Relaxed structures: Pm-3m TlBr(110) on 4H SiC(11-20)

5 cells of TlBr(110) on 2 of SiC(11-20), with [1-10] along [1-100]; the film is strained by +1.8% and −4.7% in the plane and +2.0% along its normal. The learned potential PET-MAD placed the film on the substrate, for up to three pairs of terminations. DFT then relaxed up to 6 Å on each side of the interface, with the rest of the substrate held and the rest of the film rigid, and the same atoms of each slab alone.

The interface (35 Br, 96 C, 96 Si and 35 Tl atoms), relaxed in r2SCAN+rVV10:
262
Lattice="5.3243 0 0 0 20.1256 0 0 0 50.4" pbc="T T F"
C 2.645 1.851 6.689
C 2.679 6.88 6.693
C 2.645 11.914 6.689
C 2.679 16.943 6.693
C 0.902 4.351 6.771
C 4.418 9.383 6.772
C 0.902 14.413 6.771
C 4.418 19.446 6.772
Si 2.85 0.123 6.931
Si 2.468 5.153 6.934
Si 2.85 10.186 6.931
Si 2.468 15.216 6.934
Si 1.081 2.62 6.958
Si 4.242 7.652 6.96
Si 1.081 12.683 6.958
Si 4.242 17.715 6.96
C 5.302 1.866 8.227
Si 3.545 2.509 8.18
C 3.55 4.388 8.225
Si 5.302 5.022 8.206
C 0.02 6.898 8.227
Si 1.777 7.544 8.181
C 1.769 9.423 8.224
Si 0.018 10.053 8.208
C 5.302 11.929 8.227
Si 3.545 12.572 8.18
C 3.55 14.45 8.225
Si 5.302 15.085 8.206
C 0.02 16.961 8.227
Si 1.777 17.607 8.181
C 1.769 19.485 8.224
Si 0.018 20.116 8.208
C 2.665 1.886 9.765
Si 0.885 2.518 9.795
C 0.871 4.41 9.777
Si 2.649 5.029 9.791
C 2.658 6.919 9.764
Si 4.438 7.549 9.796
C 4.45 9.441 9.78
Si 2.672 10.06 9.792
C 2.665 11.949 9.765
Si 0.885 12.581 9.795
C 0.871 14.473 9.777
Si 2.649 15.092 9.791
C 2.658 16.982 9.764
Si 4.438 17.612 9.796
C 4.45 19.504 9.78
Si 2.672 20.123 9.792
C 5.322 1.882 11.316
Si 3.547 2.513 11.309
C 3.547 4.406 11.313
Si 5.322 5.027 11.315
C 0.002 6.913 11.316
Si 1.776 7.545 11.309
C 1.777 9.437 11.313
Si 0.002 10.059 11.316
C 5.322 11.945 11.316
Si 3.547 12.576 11.309
C 3.547 14.469 11.313
Si 5.322 15.09 11.315
C 0.002 16.976 11.316
Si 1.776 17.608 11.309
C 1.777 19.5 11.313
Si 0.002 20.122 11.316
Si 2.662 -0.001 12.85
C 2.662 1.884 12.85
Si 0.887 2.515 12.85
C 0.887 4.407 12.85
Si 2.662 5.03 12.85
C 2.662 6.916 12.85
Si 4.437 7.546 12.85
C 4.437 9.438 12.85
Si 2.662 10.062 12.85
C 2.662 11.947 12.85
Si 0.887 12.578 12.85
C 0.887 14.47 12.85
Si 2.662 15.093 12.85
C 2.662 16.979 12.85
Si 4.437 17.609 12.85
C 4.437 19.501 12.85
Si 0 -0.001 14.387
C 0 1.884 14.387
Si 3.549 2.515 14.387
C 3.549 4.407 14.387
Si 0 5.03 14.387
C 0 6.916 14.387
Si 1.775 7.546 14.387
C 1.775 9.438 14.387
Si 0 10.062 14.387
C 0 11.947 14.387
Si 3.549 12.578 14.387
C 3.549 14.47 14.387
Si 0 15.093 14.387
C 0 16.979 14.387
Si 1.775 17.609 14.387
C 1.775 19.501 14.387
Si 2.662 -0.001 15.924
C 2.662 1.884 15.924
Si 0.887 2.515 15.924
C 0.887 4.407 15.924
Si 2.662 5.03 15.924
C 2.662 6.916 15.924
Si 4.437 7.546 15.924
C 4.437 9.438 15.924
Si 2.662 10.062 15.924
C 2.662 11.947 15.924
Si 0.887 12.578 15.924
C 0.887 14.47 15.924
Si 2.662 15.093 15.924
C 2.662 16.979 15.924
Si 4.437 17.609 15.924
C 4.437 19.501 15.924
Si 0 -0.001 17.461
C 0 1.884 17.461
Si 3.549 2.515 17.461
C 3.549 4.407 17.461
Si 0 5.03 17.461
C 0 6.916 17.461
Si 1.775 7.546 17.461
C 1.775 9.438 17.461
Si 0 10.062 17.461
C 0 11.947 17.461
Si 3.549 12.578 17.461
C 3.549 14.47 17.461
Si 0 15.093 17.461
C 0 16.979 17.461
Si 1.775 17.609 17.461
C 1.775 19.501 17.461
C 2.663 1.881 18.999
Si 0.887 2.506 19.005
C 0.888 4.403 19.004
Si 2.663 5.026 18.997
C 2.666 6.911 18.995
Si 4.44 7.548 19.002
C 4.437 9.438 19.006
Si 2.662 10.059 18.998
C 2.662 11.944 18.997
Si 0.887 12.576 19
C 0.886 14.469 19.007
Si 2.662 15.091 18.997
C 2.661 16.977 18.997
Si 4.436 17.607 19.003
C 4.438 19.501 19.007
Si 2.662 20.117 19.001
C 0.016 1.884 20.546
Si 3.563 2.508 20.523
C 3.543 4.403 20.533
Si 5.316 5.037 20.527
C 5.318 6.922 20.543
Si 1.772 7.551 20.517
C 1.78 9.439 20.528
Si 0.002 10.061 20.548
C 0.012 11.947 20.535
Si 3.562 12.581 20.52
C 3.544 14.469 20.526
Si 5.319 15.095 20.549
C 5.31 16.981 20.542
Si 1.762 17.611 20.525
C 1.78 19.5 20.532
Si 0.002 20.118 20.555
C 2.666 1.857 22.093
Si 0.9 2.489 22.133
C 0.9 4.379 22.1
Si 2.654 5.016 22.093
C 2.686 6.89 22.075
Si 4.438 7.55 22.131
C 4.417 9.426 22.107
Si 2.66 10.046 22.101
C 2.665 11.925 22.082
Si 0.902 12.573 22.099
C 0.904 14.448 22.103
Si 2.658 15.074 22.093
C 2.658 16.953 22.082
Si 4.422 17.599 22.118
C 4.422 19.483 22.112
Si 2.663 20.095 22.11
Si 1.593 7.652 23.344
Si 3.785 2.596 23.358
Si 5.167 5.144 23.407
Si 3.757 12.682 23.378
Si 1.558 17.699 23.383
C 1.717 9.389 23.531
C 3.587 14.424 23.532
C 1.717 19.437 23.532
Si 0.069 0.045 23.572
C 0.041 1.85 23.632
C 3.574 4.345 23.563
C 0.017 6.884 23.612
Si 0.057 10.115 23.557
C 0.035 11.922 23.593
Si 5.253 15.129 23.554
C 5.289 16.923 23.607
Tl 1.795 11.91 25.595
Tl 3.386 16.633 25.59
Br 4.519 9.778 25.731
Br 4.52 19.506 25.684
Br 0.593 14.692 25.833
Tl 2.171 4.619 25.91
Tl 1.766 1.049 26.294
Tl 1.806 8.143 26.7
Br 4.419 2.804 26.846
Br 4.452 6.397 26.929
Br 1.864 18.644 28.879
Br 1.836 10.593 28.976
Tl 4.471 0.622 29.316
Br 1.881 14.567 29.339
Tl 4.567 16.715 29.288
Tl 4.503 4.517 29.448
Tl 4.509 12.601 29.372
Br 1.807 2.486 29.486
Br 1.815 6.592 29.545
Tl 4.482 8.476 29.454
Tl 1.838 0.51 32.169
Br 4.5 2.523 32.169
Tl 1.838 4.535 32.169
Br 4.5 6.548 32.169
Tl 1.838 8.56 32.169
Br 4.5 10.573 32.169
Tl 1.838 12.585 32.169
Br 4.5 14.598 32.169
Tl 1.838 16.61 32.169
Br 4.5 18.623 32.169
Tl 4.5 0.51 35.02
Br 1.838 2.523 35.02
Tl 4.5 4.535 35.02
Br 1.838 6.548 35.02
Tl 4.5 8.56 35.02
Br 1.838 10.573 35.02
Tl 4.5 12.585 35.02
Br 1.838 14.598 35.02
Tl 4.5 16.61 35.02
Br 1.838 18.623 35.02
Tl 1.838 0.51 37.87
Br 4.5 2.523 37.87
Tl 1.838 4.535 37.87
Br 4.5 6.548 37.87
Tl 1.838 8.56 37.87
Br 4.5 10.573 37.87
Tl 1.838 12.585 37.87
Br 4.5 14.598 37.87
Tl 1.838 16.61 37.87
Br 4.5 18.623 37.87
Tl 4.492 0.516 40.789
Br 1.83 2.528 40.776
Tl 4.492 4.541 40.789
Br 1.83 6.553 40.776
Tl 4.492 8.566 40.789
Br 1.83 10.578 40.776
Tl 4.492 12.591 40.789
Br 1.83 14.603 40.776
Tl 4.492 16.616 40.789
Br 1.83 18.628 40.776
Tl 1.841 0.511 43.595
Br 4.499 2.529 43.612
Tl 1.841 4.536 43.595
Br 4.499 6.555 43.612
Tl 1.841 8.561 43.595
Br 4.499 10.58 43.612
Tl 1.841 12.586 43.595
Br 4.499 14.605 43.612
Tl 1.841 16.611 43.595
Br 4.499 18.63 43.612

The strained slab of Pm-3m TlBr(110) alone (35 Br and 35 Tl atoms), relaxed in r2SCAN+rVV10:
70
Lattice="5.3243 0 0 0 20.1256 0 0 0 30.24" pbc="T T F"
Br 4.519 2.526 6.578
Br 4.519 6.552 6.578
Br 4.519 10.577 6.578
Br 4.519 14.602 6.578
Br 4.519 18.627 6.578
Tl 1.858 0.513 6.652
Tl 1.858 4.538 6.652
Tl 1.858 8.563 6.652
Tl 1.858 12.589 6.652
Tl 1.858 16.614 6.652
Tl 4.521 0.508 9.372
Br 1.858 2.522 9.38
Tl 4.521 4.533 9.372
Br 1.858 6.547 9.38
Tl 4.521 8.558 9.372
Br 1.858 10.572 9.38
Tl 4.521 12.583 9.372
Br 1.858 14.597 9.38
Tl 4.521 16.608 9.372
Br 1.858 18.622 9.38
Tl 1.861 0.508 12.271
Br 4.523 2.52 12.271
Tl 1.861 4.533 12.271
Br 4.523 6.546 12.271
Tl 1.861 8.558 12.271
Br 4.523 10.571 12.271
Tl 1.861 12.583 12.271
Br 4.523 14.596 12.271
Tl 1.861 16.608 12.271
Br 4.523 18.621 12.271
Tl 4.523 0.508 15.122
Br 1.861 2.52 15.122
Tl 4.523 4.533 15.122
Br 1.861 6.546 15.122
Tl 4.523 8.558 15.122
Br 1.861 10.571 15.122
Tl 4.523 12.583 15.122
Br 1.861 14.596 15.122
Tl 4.523 16.608 15.122
Br 1.861 18.621 15.122
Tl 1.861 0.508 17.972
Br 4.523 2.52 17.972
Tl 1.861 4.533 17.972
Br 4.523 6.546 17.972
Tl 1.861 8.558 17.972
Br 4.523 10.571 17.972
Tl 1.861 12.583 17.972
Br 4.523 14.596 17.972
Tl 1.861 16.608 17.972
Br 4.523 18.621 17.972
Tl 4.514 0.514 20.891
Br 1.853 2.526 20.878
Tl 4.514 4.539 20.891
Br 1.853 6.551 20.878
Tl 4.514 8.564 20.891
Br 1.853 10.576 20.878
Tl 4.514 12.589 20.891
Br 1.853 14.601 20.878
Tl 4.514 16.614 20.891
Br 1.853 18.626 20.878
Tl 1.864 0.509 23.697
Br 4.522 2.527 23.714
Tl 1.864 4.534 23.697
Br 4.522 6.552 23.714
Tl 1.864 8.559 23.697
Br 4.522 10.578 23.714
Tl 1.864 12.584 23.697
Br 4.522 14.603 23.714
Tl 1.864 16.609 23.697
Br 4.522 18.628 23.714
